Relaxed surfaces of MgZnGe2P4 (I-4)

Miller indices refer to the conventional cell with roughly a = 5.6 Å, c = 10.8 Å. A slab's termination, or an adsorbate's site, needn't be the most stable one. Unless it was free, the lattice is the bulk crystal's, which may come from another functional.

A (110) slab (6 Ge, 3 Mg, 12 P and 3 Zn atoms), relaxed in r2SCAN with the first 8 atoms held:
24
Lattice="6.6748 0 0 -2 6.3681 0 0 0 24.33" pbc="T T F"
Mg 0 0 11.141
P 0.112 2.497 11.11
Ge 2.337 3.184 11.141
P 2.326 5.513 11.172
P 3.437 2.338 13.012
Ge 3.337 0 13.116
Zn -1 3.184 13.116
P -0.864 5.572 13.22
P 2.276 5.781 6.911
P -0.188 2.364 7.161
Mg 2.121 3.361 7.447
Ge 6.229 0.127 7.614
P -0.872 5.548 8.987
Zn 1.407 6.359 9.105
Ge -1.002 3.204 9.162
P 3.482 2.383 9.279
P 2.468 5.653 15.025
Ge 0.008 0.012 15.117
P 0.065 2.346 15.108
Mg 2.446 3.155 15.228
Ge 5.311 3.303 16.629
Zn 3.104 0.278 16.65
P -1.034 5.581 17.09
P 3.462 2.448 17.489

A (100) slab (8 Ge, 4 Mg, 16 P and 4 Zn atoms), relaxed in r2SCAN:
32
Lattice="5.586 0 0 0 10.7613 0 0 0 25.3885" pbc="T T F"
P 1.888 4.736 7.232
P 3.506 6.305 7.251
Ge 5.559 5.503 8.541
Ge 2.421 8.123 8.494
Zn 2.539 3.15 8.811
Mg 0.54 10.009 8.807
P 4.441 3.921 9.841
P 1.462 1.356 9.903
P 4.018 9.262 9.902
P 1.155 6.846 10.002
Mg 2.795 5.374 11.18
Ge 0.052 2.627 11.32
Ge 2.855 10.756 11.256
Zn 5.456 8.137 11.432
P 4.202 1.334 12.588
P 1.325 4.032 12.732
P 1.468 9.413 12.656
P 4.177 6.714 12.801
Zn 2.923 2.756 13.956
Ge 5.524 5.375 14.132
Ge 2.741 8.008 14.068
Mg 5.584 10.755 14.209
P 1.638 1.465 15.386
P 4.361 3.881 15.487
P 1.331 6.736 15.485
P 3.939 9.301 15.547
Mg 2.253 4.628 16.581
Zn 0.254 8.53 16.578
Ge 2.82 0.122 16.847
Ge 0.372 2.742 16.894
P 4.873 0.925 18.137
P 0.905 10.117 18.157

A (103) slab (16 Ge, 8 Mg, 32 P and 8 Zn atoms), relaxed in r2SCAN with the first 22 atoms held:
64
Lattice="10.3422 0 0 3.0171 10.7569 0 0 0 26.3934" pbc="T T F"
P 4.107 0.398 11.303
P 5.615 5.776 11.303
Mg 7.107 3.808 11.688
Mg 8.616 9.187 11.688
P 9.429 4.661 12.048
P 10.937 10.04 12.048
Ge 10.77 2.781 12.442
Ge 12.278 8.159 12.442
P 2.63 3.514 12.756
P 4.139 8.893 12.756
Ge 4.09 1.754 13.197
Ge 5.599 7.132 13.197
P 6.229 2.55 13.661
P 7.737 7.929 13.661
Zn 7.753 0.726 13.951
Zn 9.261 6.105 13.951
P 9.923 1.667 14.321
P 11.432 7.046 14.321
Mg 2.582 5.077 14.706
Mg 4.09 10.456 14.706
P 3.395 0.552 15.067
P 4.903 5.93 15.067
P 4.907 0.15 7.672
P 5.718 4.936 7.881
P 10.085 4.552 8.12
P 11.6 10.077 8.071
Ge 5.691 10.755 8.07
Zn 7.848 3.904 8.378
Zn 9.441 9.281 8.418
Mg 1.47 2.749 8.638
Mg 2.607 8.209 8.827
P 4.074 3.717 8.906
P 5.052 8.72 8.934
Ge 6.353 6.767 9.351
Ge 5.049 1.629 9.457
P 8.573 7.529 9.715
P 7.245 2.184 9.846
Ge 8.678 0.387 10.084
Ge 10.088 5.758 10.066
P 0.463 1.317 10.595
P 1.888 6.62 10.621
Zn 3.469 4.841 10.929
Zn 4.933 10.208 10.916
Ge 7.794 9.42 15.427
Ge 6.173 4.061 15.457
P 8.381 4.808 15.841
P 9.975 10.219 15.886
Ge 9.739 2.969 16.235
Ge 11.455 8.395 16.24
P 1.615 3.624 16.565
P 3.324 9.062 16.732
Zn 3.277 1.998 16.943
Zn 4.932 7.255 17.014
P 6.988 8.411 17.422
P 5.151 3.391 17.497
Mg 8.775 6.602 17.528
Mg 6.663 1.145 17.816
Ge 2.16 5.366 17.864
Ge 0.396 0.164 18.02
P 9.149 1.811 18.19
P 11.108 7.16 18.25
P 4.37 5.271 18.467
Ge 7.261 10.46 18.537
P 2.342 0.875 18.98

A (102) slab (12 Ge, 6 Mg, 24 P and 6 Zn atoms), relaxed in r2SCAN with the first 16 atoms held:
48
Lattice="5.586 0 0 0 15.5119 0 0 0 24.1706" pbc="T T F"
P 4.285 1.802 11.035
Ge 0 3.733 11.101
Zn 0 7.611 11.101
P 4.094 9.484 11.107
Mg 0 11.489 11.101
P 4.138 13.526 11.065
Ge 0 15.367 11.101
P 4.241 5.632 11.198
Mg 2.793 1.721 13.039
P 1.345 3.758 13.003
Ge 2.793 5.599 13.039
P 1.492 7.546 12.973
Ge 2.793 9.477 13.039
Zn 2.793 13.355 13.039
P 1.301 15.228 13.045
P 1.448 11.376 13.135
P 4.359 5.834 6.941
P 3.914 2.185 6.961
P 3.925 13.459 7.04
P 4.07 9.583 7.211
Mg 5.171 0.037 7.494
Ge 5.199 3.815 7.671
Zn 5.221 11.639 7.656
Ge 5.29 7.739 7.757
Zn 2.836 1.81 9.127
Mg 2.86 5.707 9.052
P 1.487 11.593 9.087
Ge 2.866 13.511 9.055
P 1.341 3.721 9.194
P 1.433 7.757 9.189
Ge 2.78 9.682 9.168
P 1.444 15.393 9.206
P 4.169 9.497 14.935
P 4.266 13.257 14.948
Zn 5.577 3.616 14.974
P 4.128 5.478 14.954
Ge 5.582 15.155 14.992
P 4.306 1.629 15.067
Mg 0.093 7.491 15.131
Ge 0.063 11.338 15.064
Ge 2.465 1.664 16.363
Ge 2.425 5.521 16.485
Zn 2.396 9.369 16.507
Mg 2.454 13.098 16.667
P 1.359 3.551 17.017
P 1.261 15.341 16.954
P 1.007 11.137 17.129
P 1.475 7.318 17.296

A (121) slab (10 Ge, 5 Mg, 20 P and 5 Zn atoms), relaxed in r2SCAN with the first 14 atoms held:
40
Lattice="6.6748 0 0 0.3374 10.3366 0 0 0 26.1128" pbc="T T F"
Mg 4.675 8.904 11.044
P 5.538 2.96 11.252
Ge 3.337 2.264 11.652
P 4.562 6.608 12.027
Ge 2.337 5.961 12.261
P 3.238 0.143 12.642
Zn 1.337 9.658 12.869
P 2.348 3.797 13.122
Mg 6.675 3.019 13.478
P 1.201 7.411 13.686
Ge 5.675 6.716 14.086
P 6.563 0.723 14.46
Ge 4.337 0.076 14.694
P 5.575 4.595 15.076
P 6.617 8.849 7.408
P 5.797 0.703 7.659
P 5.02 5.263 7.99
Ge 4.843 7.453 8.024
Zn 3.639 0.718 8.511
Mg 2.763 4.637 8.822
P 3.315 8.877 8.813
Ge 1.179 8.218 9.362
P 2.228 2.241 9.543
Ge 6.654 1.396 9.791
P 1.188 6.018 10.165
Zn 5.613 5.207 10.395
P 0.334 9.712 10.859
Zn 3.358 3.703 15.2
P 4.638 8.233 15.525
Mg 2.255 7.561 16.047
P 3.101 1.486 16.109
Ge 0.853 0.77 16.608
P 2.429 5.041 16.922
Ge 6.796 4.553 17.139
Zn 6.083 8.031 17.413
Mg 4.251 2.937 17.777
P 1.35 9.146 17.816
P 6.694 2.438 18.088
P 5.72 5.978 18.655
Ge 3.392 6.143 18.789

A (211) slab (10 Ge, 5 Mg, 20 P and 5 Zn atoms), relaxed in r2SCAN with the first 14 atoms held:
40
Lattice="6.6748 0 0 -0.3374 10.3366 0 0 0 26.0866" pbc="T T F"
P 1.989 2.235 11.108
Ge 3 8.073 11.419
P 0.799 8.848 11.626
Ge 2 4.375 12.027
P 6.45 4.999 12.318
Zn 1 0.678 12.635
P 5.437 1.42 13.055
Mg 6.337 7.318 13.244
P 3.989 8.12 13.542
Ge 5.337 3.621 13.852
P 3.136 4.396 14.06
Ge 4 10.26 14.46
P 2.112 0.547 14.752
Zn 3 6.563 15.069
Ge 4.497 3.717 7.126
P 2.201 3.468 7.315
P 0.85 0.086 7.975
P 6.167 6.745 8.435
Mg 1.683 5.629 8.481
Zn 2.586 9.854 8.566
Ge 1.018 2.277 8.94
P 5.48 3.012 9.145
Ge -0.252 8.738 9.487
P 4.233 9.487 10.042
Zn 5.432 5.244 10.112
P 3.12 5.875 10.59
Mg 4.364 1.564 10.793
P 0.789 7.301 15.348
Mg 2.089 2.846 15.785
P 6.412 3.712 15.981
Ge 0.684 9.377 16.345
P 5.456 0.017 16.564
Ge 6.437 5.882 16.802
Zn 4.97 2.336 17.145
P 4.279 6.603 17.135
Mg 3.645 8.858 17.922
Ge 2.892 5.106 18.07
P 2.988 2.899 18.233
P 1.245 8.626 18.615
P 1.022 6.41 18.758

A (101) slab (12 Ge, 6 Mg, 24 P and 6 Zn atoms), relaxed in r2SCAN with the first 24 atoms held:
48
Lattice="6.6748 0 0 -2 10.1469 0 0 0 29.7866" pbc="T T F"
Mg 4.337 1.077 11.471
Mg 0 6.15 11.471
P 3.238 3.226 12.118
P -1.1 8.3 12.118
Zn 1 2.614 12.711
Zn 3.337 7.688 12.711
P -0.112 4.607 13.435
P 2.225 9.681 13.435
Ge 4.337 4.152 13.95
Ge 0 9.225 13.95
P 0.864 1.034 14.505
P 3.201 6.108 14.505
Ge 5.337 0.616 15.19
Ge 1 5.69 15.19
P 4.348 2.666 15.744
P 0.011 7.74 15.744
Mg 2 2.154 16.429
Mg 4.337 7.227 16.429
P 0.9 4.303 17.076
P 3.238 9.377 17.076
Zn 5.337 3.691 17.669
Zn 1 8.765 17.669
P 1.888 0.611 18.393
P 4.225 5.684 18.393
P 5.845 1.315 7.531
Zn 3.678 1.805 8.247
P 2.278 3.645 8.33
P 4.38 9.419 8.273
Ge 0.118 2.944 9.053
P 5.643 4.973 9.371
Ge 2.589 8.475 9.435
P 1.044 10.089 9.522
Ge 3.503 4.533 10.13
Ge -1.098 9.789 10.338
P 2.433 6.623 10.734
P 0.017 1.646 10.94
Ge 6.341 0.142 18.91
Ge 2.032 5.216 18.937
P 5.152 2.1 19.525
P 0.85 7.179 19.453
Ge 2.897 1.747 20.211
Ge -1.27 6.466 20.277
P 4.324 8.601 20.663
P 2.072 3.86 20.831
Mg -0.434 3.901 20.869
Mg 1.889 8.719 21.124
Zn -0.853 9.805 21.794
P 3.042 0.641 22.281
